Relaxed structures from a DFT study of W at the Σ13 (431)[-111] symmetric tilt grain boundary in bcc Mo

They can include metastable forms and reference structures, such as a clean host or a free molecule. Learned potentials proposed many of the starting structures, and made any amorphous part.

A periodic cell (Mo159W), relaxed in r2SCAN with the first 24 atoms held:
160
Lattice="10.9146 0 0 -4.5478 9.2756 0 0 0 25.2111" pbc="T T T"
Mo 1.447 1.663 0.618
Mo 4.175 1.663 0.618
Mo 6.904 1.663 0.618
Mo 9.633 1.663 0.618
Mo -2.049 4.208 0.898
Mo 0.68 4.208 0.898
Mo 3.409 4.208 0.898
Mo 6.138 4.208 0.898
Mo -2.865 6.838 1.715
Mo -0.137 6.838 1.715
Mo 2.592 6.838 1.715
Mo 5.321 6.838 1.715
Mo -0.591 2.2 23.496
Mo 2.138 2.2 23.496
Mo 4.866 2.2 23.496
Mo 7.595 2.2 23.496
Mo -4.323 8.845 24.313
Mo -1.594 8.845 24.313
Mo 1.135 8.845 24.313
Mo 3.864 8.845 24.313
Mo -0.827 6.301 24.593
Mo 1.902 6.301 24.593
Mo 4.63 6.301 24.593
Mo 7.359 6.301 24.593
Mo -3.893 9.243 2.33
Mo -1.164 9.243 2.33
Mo 1.564 9.243 2.33
Mo 4.293 9.243 2.329
Mo -0.266 2.518 2.942
Mo 2.463 2.518 2.942
Mo 5.192 2.518 2.942
Mo 7.921 2.518 2.943
Mo -1.123 4.976 3.456
Mo 1.606 4.976 3.456
Mo 4.334 4.976 3.456
Mo 7.063 4.976 3.456
Mo -2.054 7.478 4.16
Mo 0.674 7.478 4.16
Mo 3.403 7.479 4.16
Mo 6.131 7.478 4.16
Mo 1.58 0.707 4.775
Mo 4.309 0.707 4.775
Mo 7.038 0.707 4.775
Mo 9.766 0.708 4.775
Mo 0.657 3.211 5.377
Mo 3.386 3.211 5.377
Mo 6.115 3.21 5.377
Mo 8.843 3.211 5.377
Mo -0.223 5.697 5.97
Mo 2.506 5.697 5.97
Mo 5.235 5.697 5.97
Mo 7.963 5.697 5.97
Mo -3.886 8.209 6.636
Mo -1.158 8.209 6.637
Mo 1.571 8.208 6.638
Mo 4.3 8.209 6.637
Mo -0.219 1.42 7.23
Mo 2.51 1.42 7.23
Mo 5.239 1.42 7.231
Mo 7.967 1.42 7.231
Mo -1.142 3.922 7.834
Mo 1.588 3.923 7.833
Mo 4.316 3.923 7.833
Mo 7.044 3.923 7.834
Mo -2.055 6.426 8.447
Mo 0.674 6.427 8.447
Mo 3.403 6.427 8.448
Mo 6.132 6.427 8.448
Mo 5.201 8.929 9.149
Mo -2.986 8.93 9.151
Mo -0.257 8.929 9.15
Mo 2.473 8.929 9.15
Mo 0.705 2.114 9.667
Mo 3.433 2.111 9.667
Mo 6.163 2.113 9.664
Mo 8.89 2.113 9.666
Mo -0.218 4.664 10.278
Mo 2.514 4.664 10.277
Mo 5.241 4.662 10.281
Mo 7.969 4.664 10.281
Mo -1.243 7.074 10.892
Mo 1.488 7.067 10.893
Mo 4.216 7.069 10.894
Mo 6.943 7.07 10.894
W 2.489 0.414 11.703
Mo 5.219 0.418 11.703
Mo 7.946 0.419 11.702
Mo 10.679 0.423 11.706
Mo -1.01 2.969 11.991
Mo 1.717 2.974 11.992
Mo 4.445 2.961 11.991
Mo 7.178 2.964 11.992
Mo -3.277 7.612 13.226
Mo -0.551 7.612 13.225
Mo 2.182 7.611 13.225
Mo 4.909 7.611 13.226
Mo 0.218 5.069 13.504
Mo 2.95 5.068 13.503
Mo 5.676 5.066 13.5
Mo 8.404 5.065 13.503
Mo 1.032 2.433 14.322
Mo 3.76 2.433 14.322
Mo 6.489 2.436 14.324
Mo 9.219 2.434 14.324
Mo 2.062 0.03 14.936
Mo 4.791 0.028 14.937
Mo 7.519 0.029 14.937
Mo 10.248 0.027 14.939
Mo 1.163 6.755 15.55
Mo 3.892 6.754 15.55
Mo -1.566 6.754 15.55
Mo 6.62 6.754 15.55
Mo -0.71 4.296 16.061
Mo 2.019 4.296 16.061
Mo 4.747 4.296 16.061
Mo 7.476 4.297 16.061
Mo 0.221 1.792 16.767
Mo 2.949 1.792 16.767
Mo 5.677 1.792 16.767
Mo 8.406 1.792 16.767
Mo -3.411 8.564 17.382
Mo -0.683 8.564 17.382
Mo 2.046 8.565 17.381
Mo 4.774 8.564 17.383
Mo -2.489 6.061 17.983
Mo 0.239 6.061 17.983
Mo 2.968 6.061 17.983
Mo 5.696 6.061 17.983
Mo -1.61 3.574 18.574
Mo 1.119 3.574 18.574
Mo 3.848 3.574 18.574
Mo 6.577 3.574 18.574
Mo 2.053 1.061 19.245
Mo 4.782 1.062 19.244
Mo 7.51 1.062 19.245
Mo 10.239 1.062 19.244
Mo -1.614 7.85 19.835
Mo 1.114 7.85 19.835
Mo 3.843 7.85 19.835
Mo 6.572 7.85 19.836
Mo -0.692 5.346 20.437
Mo 2.036 5.346 20.437
Mo 4.765 5.346 20.437
Mo 7.494 5.346 20.437
Mo 0.223 2.843 21.052
Mo 2.952 2.843 21.052
Mo 5.68 2.843 21.052
Mo 8.409 2.843 21.052
Mo 1.153 0.339 21.756
Mo 3.882 0.339 21.756
Mo 6.611 0.339 21.756
Mo 9.339 0.339 21.757
Mo -2.538 7.156 22.269
Mo 0.19 7.156 22.268
Mo 2.919 7.156 22.268
Mo 5.648 7.156 22.268
Mo -1.618 4.606 22.882
Mo 1.111 4.606 22.882
Mo 3.84 4.606 22.882
Mo 6.568 4.606 22.882

A slab (Mo159W), relaxed in r2SCAN with the first 24 atoms held:
160
Lattice="10.9146 0 0 -4.5478 9.2756 0 0 0 36.94" pbc="T T F"
Mo -0.585 2.224 16.757
Mo 2.144 2.224 16.757
Mo 4.873 2.224 16.757
Mo 7.601 2.224 16.757
Mo -4.319 8.871 17.565
Mo -1.59 8.871 17.565
Mo 1.139 8.871 17.565
Mo 3.868 8.871 17.565
Mo -0.819 6.332 17.856
Mo 1.911 6.332 17.856
Mo 4.639 6.332 17.856
Mo 7.368 6.332 17.856
Mo 1.452 1.682 19.084
Mo 4.18 1.682 19.084
Mo 6.909 1.682 19.084
Mo 9.638 1.682 19.084
Mo -2.052 4.222 19.363
Mo 0.677 4.222 19.363
Mo 3.405 4.222 19.363
Mo 6.134 4.222 19.363
Mo -2.862 6.845 20.187
Mo -0.134 6.845 20.187
Mo 2.595 6.845 20.187
Mo 5.324 6.845 20.187
Mo -3.422 7.447 6.495
Mo -0.694 7.447 6.495
Mo 2.035 7.447 6.495
Mo 4.764 7.447 6.495
Mo 0.179 5.027 7.017
Mo 2.908 5.027 7.017
Mo 5.637 5.027 7.017
Mo 8.365 5.027 7.017
Mo 1.141 2.526 7.618
Mo 3.87 2.526 7.618
Mo 6.598 2.526 7.618
Mo 9.327 2.526 7.618
Mo 2.033 0.051 8.109
Mo 4.762 0.051 8.11
Mo 7.49 0.051 8.109
Mo 10.219 0.051 8.11
Mo -1.568 6.812 8.769
Mo 1.161 6.812 8.769
Mo 3.89 6.812 8.769
Mo 6.618 6.812 8.769
Mo -0.68 4.31 9.372
Mo 2.048 4.31 9.372
Mo 4.777 4.31 9.372
Mo 7.506 4.31 9.372
Mo 0.263 1.811 9.998
Mo 2.992 1.811 9.998
Mo 5.72 1.811 9.998
Mo 8.449 1.811 9.998
Mo -3.395 8.608 10.602
Mo -0.667 8.608 10.602
Mo 2.062 8.608 10.602
Mo 4.791 8.608 10.602
Mo -2.493 6.096 11.256
Mo 0.236 6.096 11.256
Mo 2.965 6.096 11.256
Mo 5.693 6.096 11.256
Mo -1.598 3.587 11.849
Mo 1.131 3.587 11.849
Mo 3.859 3.587 11.849
Mo 6.588 3.587 11.849
Mo 2.063 1.083 12.498
Mo 4.791 1.083 12.498
Mo 7.52 1.083 12.498
Mo 10.249 1.083 12.498
Mo -1.614 7.886 13.09
Mo 1.115 7.886 13.09
Mo 3.844 7.886 13.09
Mo 6.572 7.886 13.09
Mo -0.675 5.379 13.7
Mo 2.054 5.379 13.7
Mo 4.783 5.379 13.7
Mo 7.511 5.379 13.7
Mo 0.236 2.873 14.312
Mo 2.965 2.873 14.312
Mo 5.694 2.873 14.312
Mo 8.422 2.873 14.312
Mo 1.164 0.369 15.008
Mo 3.892 0.369 15.008
Mo 6.621 0.369 15.008
Mo 9.35 0.369 15.008
Mo -2.529 7.182 15.521
Mo 0.199 7.182 15.521
Mo 2.928 7.182 15.521
Mo 5.657 7.182 15.521
Mo -1.609 4.631 16.148
Mo 1.12 4.632 16.149
Mo 3.848 4.631 16.148
Mo 6.577 4.632 16.149
Mo -3.888 9.255 20.792
Mo -1.16 9.255 20.793
Mo 1.568 9.255 20.793
Mo 4.297 9.255 20.793
Mo -0.262 2.531 21.416
Mo 2.467 2.532 21.416
Mo 5.195 2.532 21.416
Mo 7.924 2.532 21.416
Mo -1.115 4.991 21.931
Mo 1.614 4.991 21.931
Mo 4.342 4.991 21.931
Mo 7.071 4.991 21.931
Mo -2.043 7.496 22.63
Mo 0.685 7.497 22.63
Mo 3.414 7.496 22.629
Mo 6.143 7.496 22.63
Mo 1.592 0.727 23.239
Mo 4.321 0.727 23.239
Mo 7.05 0.727 23.238
Mo 9.778 0.726 23.236
Mo 0.654 3.233 23.848
Mo 3.383 3.233 23.849
Mo 6.111 3.233 23.849
Mo 8.84 3.233 23.849
Mo -0.217 5.706 24.441
Mo 2.513 5.707 24.441
Mo 5.241 5.706 24.441
Mo 7.97 5.705 24.442
Mo -3.877 8.209 25.09
Mo -1.149 8.21 25.091
Mo 1.58 8.21 25.091
Mo 4.309 8.211 25.092
Mo -0.224 1.444 25.684
Mo 2.505 1.444 25.683
Mo 5.233 1.444 25.683
Mo 7.96 1.444 25.683
Mo -1.127 3.955 26.338
Mo 1.602 3.958 26.335
Mo 4.331 3.957 26.337
Mo 7.059 3.957 26.338
Mo -2.015 6.433 26.942
Mo 0.713 6.435 26.942
Mo 3.442 6.436 26.941
Mo 6.17 6.434 26.941
Mo -2.96 8.931 27.566
Mo -0.23 8.932 27.569
Mo 2.497 8.934 27.569
Mo 5.226 8.934 27.57
W 0.698 2.16 28.166
Mo 3.429 2.16 28.169
Mo 6.158 2.16 28.171
Mo 8.884 2.159 28.169
Mo -0.244 4.672 28.831
Mo 2.481 4.67 28.832
Mo 5.211 4.675 28.829
Mo 7.937 4.674 28.831
Mo 1.591 7.148 29.322
Mo 4.317 7.148 29.321
Mo 7.048 7.148 29.321
Mo -1.138 7.151 29.323
Mo 2.445 0.383 29.921
Mo 5.176 0.374 29.924
Mo 7.902 0.377 29.923
Mo 10.637 0.376 29.929
Mo -1.144 2.794 30.44
Mo 4.304 2.796 30.447
Mo 7.03 2.795 30.447
Mo 1.59 2.802 30.466

A slab (Mo159W), relaxed in r2SCAN with the first 24 atoms held:
160
Lattice="10.9146 0 0 -4.5478 9.2756 0 0 0 36.94" pbc="T T F"
Mo -0.585 2.224 16.757
Mo 2.144 2.224 16.757
Mo 4.873 2.224 16.757
Mo 7.601 2.224 16.757
Mo -4.319 8.871 17.565
Mo -1.59 8.871 17.565
Mo 1.139 8.871 17.565
Mo 3.868 8.871 17.565
Mo -0.819 6.332 17.856
Mo 1.911 6.332 17.856
Mo 4.639 6.332 17.856
Mo 7.368 6.332 17.856
Mo 1.452 1.682 19.084
Mo 4.18 1.682 19.084
Mo 6.909 1.682 19.084
Mo 9.638 1.682 19.084
Mo -2.052 4.222 19.363
Mo 0.677 4.222 19.363
Mo 3.405 4.222 19.363
Mo 6.134 4.222 19.363
Mo -2.862 6.845 20.187
Mo -0.134 6.845 20.187
Mo 2.595 6.845 20.187
Mo 5.324 6.845 20.187
Mo -3.423 7.445 6.495
Mo -0.694 7.445 6.495
Mo 2.034 7.445 6.495
Mo 4.763 7.445 6.495
Mo 0.178 5.026 7.017
Mo 2.907 5.026 7.017
Mo 5.636 5.026 7.017
Mo 8.364 5.026 7.017
Mo 1.14 2.524 7.618
Mo 3.869 2.524 7.618
Mo 6.597 2.524 7.618
Mo 9.326 2.524 7.618
Mo 2.032 0.049 8.11
Mo 4.761 0.049 8.11
Mo 7.49 0.049 8.11
Mo 10.218 0.049 8.11
Mo -1.568 6.811 8.769
Mo 1.16 6.811 8.769
Mo 3.889 6.811 8.769
Mo 6.618 6.811 8.769
Mo -0.681 4.309 9.372
Mo 2.048 4.309 9.372
Mo 4.776 4.309 9.372
Mo 7.505 4.309 9.372
Mo 0.263 1.81 9.998
Mo 2.991 1.81 9.998
Mo 5.72 1.81 9.998
Mo 8.448 1.81 9.998
Mo -3.396 8.608 10.602
Mo -0.667 8.608 10.602
Mo 2.062 8.608 10.602
Mo 4.79 8.608 10.602
Mo -2.493 6.096 11.256
Mo 0.236 6.096 11.256
Mo 2.964 6.096 11.256
Mo 5.693 6.096 11.256
Mo -1.598 3.586 11.849
Mo 1.13 3.586 11.849
Mo 3.859 3.586 11.849
Mo 6.588 3.586 11.849
Mo 2.062 1.082 12.498
Mo 4.791 1.082 12.498
Mo 7.52 1.082 12.498
Mo 10.248 1.082 12.498
Mo -1.614 7.885 13.09
Mo 1.115 7.885 13.09
Mo 3.843 7.885 13.09
Mo 6.572 7.885 13.09
Mo -0.675 5.378 13.701
Mo 2.054 5.378 13.701
Mo 4.782 5.378 13.7
Mo 7.511 5.378 13.7
Mo 0.236 2.873 14.312
Mo 2.965 2.873 14.312
Mo 5.694 2.873 14.312
Mo 8.422 2.873 14.312
Mo 1.163 0.368 15.008
Mo 3.892 0.368 15.008
Mo 6.621 0.368 15.008
Mo 9.349 0.368 15.008
Mo -2.53 7.182 15.521
Mo 0.199 7.182 15.521
Mo 2.928 7.182 15.521
Mo 5.657 7.182 15.521
Mo -1.609 4.631 16.149
Mo 1.12 4.631 16.149
Mo 3.848 4.631 16.149
Mo 6.577 4.631 16.148
Mo -3.889 9.255 20.793
Mo -1.161 9.255 20.793
Mo 1.568 9.255 20.792
Mo 4.297 9.255 20.793
Mo -0.262 2.531 21.416
Mo 2.467 2.532 21.416
Mo 5.195 2.532 21.416
Mo 7.924 2.532 21.416
Mo -1.115 4.991 21.931
Mo 1.614 4.991 21.931
Mo 4.342 4.991 21.931
Mo 7.071 4.991 21.931
Mo -2.043 7.496 22.63
Mo 0.685 7.496 22.628
Mo 3.414 7.496 22.63
Mo 6.143 7.496 22.63
Mo 1.592 0.727 23.239
Mo 4.321 0.727 23.238
Mo 7.05 0.727 23.237
Mo 9.778 0.727 23.238
Mo 0.654 3.233 23.849
Mo 3.383 3.232 23.849
Mo 6.112 3.233 23.849
Mo 8.841 3.234 23.848
Mo -0.217 5.705 24.442
Mo 2.512 5.704 24.44
Mo 5.241 5.705 24.441
Mo 7.969 5.705 24.441
Mo -3.878 8.21 25.091
Mo -1.15 8.209 25.09
Mo 1.579 8.21 25.089
Mo 4.308 8.21 25.091
Mo -0.224 1.445 25.683
Mo 2.504 1.444 25.683
Mo 5.233 1.443 25.684
Mo 7.961 1.445 25.682
Mo -1.127 3.956 26.338
Mo 1.602 3.955 26.338
Mo 4.331 3.954 26.338
Mo 7.059 3.957 26.337
Mo -2.017 6.434 26.942
Mo 0.713 6.434 26.943
Mo 3.44 6.433 26.941
Mo 6.17 6.433 26.942
Mo -2.96 8.933 27.568
Mo -0.233 8.933 27.567
W 2.497 8.933 27.564
Mo 5.227 8.935 27.568
Mo 0.701 2.16 28.171
Mo 3.429 2.16 28.171
Mo 6.159 2.162 28.171
Mo 8.886 2.159 28.172
Mo -0.248 4.671 28.83
Mo 2.483 4.673 28.831
Mo 5.211 4.675 28.832
Mo 7.939 4.675 28.83
Mo -1.141 7.148 29.322
Mo 1.589 7.146 29.328
Mo 7.047 7.147 29.324
Mo 4.315 7.151 29.319
Mo 2.446 0.376 29.925
Mo 5.18 0.373 29.919
Mo 7.904 0.377 29.932
Mo 10.637 0.375 29.924
Mo -1.153 2.796 30.444
Mo 1.577 2.795 30.447
Mo 4.304 2.792 30.447
Mo 7.03 2.798 30.447

A slab (Mo159W), relaxed in r2SCAN with the first 24 atoms held:
160
Lattice="10.9146 0 0 -4.5478 9.2756 0 0 0 36.94" pbc="T T F"
Mo -0.585 2.224 16.757
Mo 2.144 2.224 16.757
Mo 4.873 2.224 16.757
Mo 7.601 2.224 16.757
Mo -4.319 8.871 17.565
Mo -1.59 8.871 17.565
Mo 1.139 8.871 17.565
Mo 3.868 8.871 17.565
Mo -0.819 6.332 17.856
Mo 1.911 6.332 17.856
Mo 4.639 6.332 17.856
Mo 7.368 6.332 17.856
Mo 1.452 1.682 19.084
Mo 4.18 1.682 19.084
Mo 6.909 1.682 19.084
Mo 9.638 1.682 19.084
Mo -2.052 4.222 19.363
Mo 0.677 4.222 19.363
Mo 3.405 4.222 19.363
Mo 6.134 4.222 19.363
Mo -2.862 6.845 20.187
Mo -0.134 6.845 20.187
Mo 2.595 6.845 20.187
Mo 5.324 6.845 20.187
Mo -3.424 7.444 6.494
Mo -0.695 7.444 6.494
Mo 2.033 7.444 6.494
Mo 4.762 7.444 6.494
Mo 0.178 5.024 7.017
Mo 2.906 5.024 7.017
Mo 5.635 5.024 7.017
Mo 8.364 5.024 7.017
Mo 1.139 2.523 7.618
Mo 3.868 2.523 7.618
Mo 6.597 2.523 7.618
Mo 9.325 2.523 7.618
Mo 2.032 0.048 8.109
Mo 4.76 0.048 8.109
Mo 7.489 0.048 8.109
Mo 10.217 0.048 8.109
Mo -1.569 6.81 8.769
Mo 1.16 6.81 8.769
Mo 3.888 6.81 8.769
Mo 6.617 6.81 8.769
Mo -0.682 4.308 9.372
Mo 2.047 4.308 9.372
Mo 4.776 4.308 9.372
Mo 7.504 4.308 9.372
Mo 0.262 1.809 9.998
Mo 2.99 1.809 9.998
Mo 5.719 1.809 9.998
Mo 8.448 1.809 9.998
Mo -3.396 8.606 10.602
Mo -0.668 8.606 10.602
Mo 2.061 8.606 10.602
Mo 4.79 8.606 10.602
Mo -2.494 6.094 11.256
Mo 0.235 6.094 11.256
Mo 2.964 6.094 11.256
Mo 5.692 6.094 11.256
Mo -1.599 3.585 11.849
Mo 1.13 3.585 11.849
Mo 3.859 3.585 11.849
Mo 6.587 3.585 11.849
Mo 2.062 1.081 12.498
Mo 4.79 1.081 12.498
Mo 7.519 1.081 12.498
Mo 10.248 1.081 12.498
Mo -1.615 7.884 13.09
Mo 1.114 7.884 13.09
Mo 3.843 7.884 13.09
Mo 6.571 7.884 13.09
Mo -0.675 5.378 13.7
Mo 2.053 5.378 13.7
Mo 4.782 5.378 13.7
Mo 7.511 5.378 13.7
Mo 0.236 2.872 14.312
Mo 2.965 2.872 14.312
Mo 5.693 2.872 14.312
Mo 8.422 2.872 14.312
Mo 1.163 0.368 15.008
Mo 3.892 0.368 15.008
Mo 6.62 0.368 15.008
Mo 9.349 0.368 15.008
Mo -2.53 7.182 15.521
Mo 0.199 7.181 15.521
Mo 2.928 7.181 15.521
Mo 5.656 7.181 15.521
Mo -1.609 4.631 16.149
Mo 1.12 4.631 16.149
Mo 3.848 4.631 16.149
Mo 6.577 4.631 16.149
Mo -3.889 9.255 20.792
Mo -1.16 9.255 20.793
Mo 1.568 9.255 20.792
Mo 4.297 9.255 20.792
Mo -0.262 2.531 21.416
Mo 2.467 2.531 21.416
Mo 5.195 2.531 21.416
Mo 7.924 2.531 21.416
Mo -1.115 4.99 21.931
Mo 1.613 4.99 21.931
Mo 4.342 4.99 21.931
Mo 7.071 4.99 21.931
Mo -2.043 7.495 22.63
Mo 0.685 7.495 22.63
Mo 3.414 7.495 22.629
Mo 6.143 7.495 22.63
Mo 1.592 0.725 23.239
Mo 4.321 0.725 23.239
Mo 7.05 0.725 23.239
Mo 9.778 0.726 23.238
Mo 0.654 3.231 23.849
Mo 3.383 3.231 23.848
Mo 6.111 3.231 23.849
Mo 8.84 3.231 23.849
Mo -0.217 5.703 24.441
Mo 2.512 5.703 24.439
Mo 5.24 5.703 24.441
Mo 7.969 5.703 24.442
Mo -3.878 8.207 25.091
Mo -1.149 8.207 25.091
Mo 1.58 8.207 25.091
Mo 4.308 8.208 25.09
Mo -0.225 1.441 25.684
Mo 2.504 1.44 25.682
Mo 5.232 1.441 25.684
Mo 7.961 1.441 25.684
Mo -1.128 3.952 26.338
Mo 1.6 3.952 26.335
Mo 4.33 3.952 26.336
Mo 7.059 3.952 26.337
Mo -2.017 6.43 26.942
Mo 0.712 6.43 26.942
Mo 3.44 6.431 26.94
Mo 6.171 6.431 26.941
Mo -2.96 8.93 27.568
Mo -0.232 8.93 27.569
Mo 2.497 8.93 27.569
Mo 5.225 8.93 27.569
Mo 0.7 2.156 28.172
Mo 3.425 2.157 28.169
Mo 6.158 2.155 28.172
Mo 8.886 2.156 28.171
Mo -0.241 4.668 28.833
W 2.486 4.669 28.825
Mo 5.214 4.671 28.827
Mo 7.94 4.669 28.831
Mo -1.141 7.145 29.322
Mo 1.587 7.145 29.326
Mo 4.311 7.136 29.324
Mo 7.047 7.145 29.322
Mo 2.449 0.37 29.922
Mo 5.174 0.371 29.924
Mo 7.905 0.37 29.924
Mo 10.631 0.368 29.922
Mo -1.152 2.789 30.447
Mo 4.29 2.802 30.441
Mo 7.032 2.787 30.445
Mo 1.572 2.791 30.457
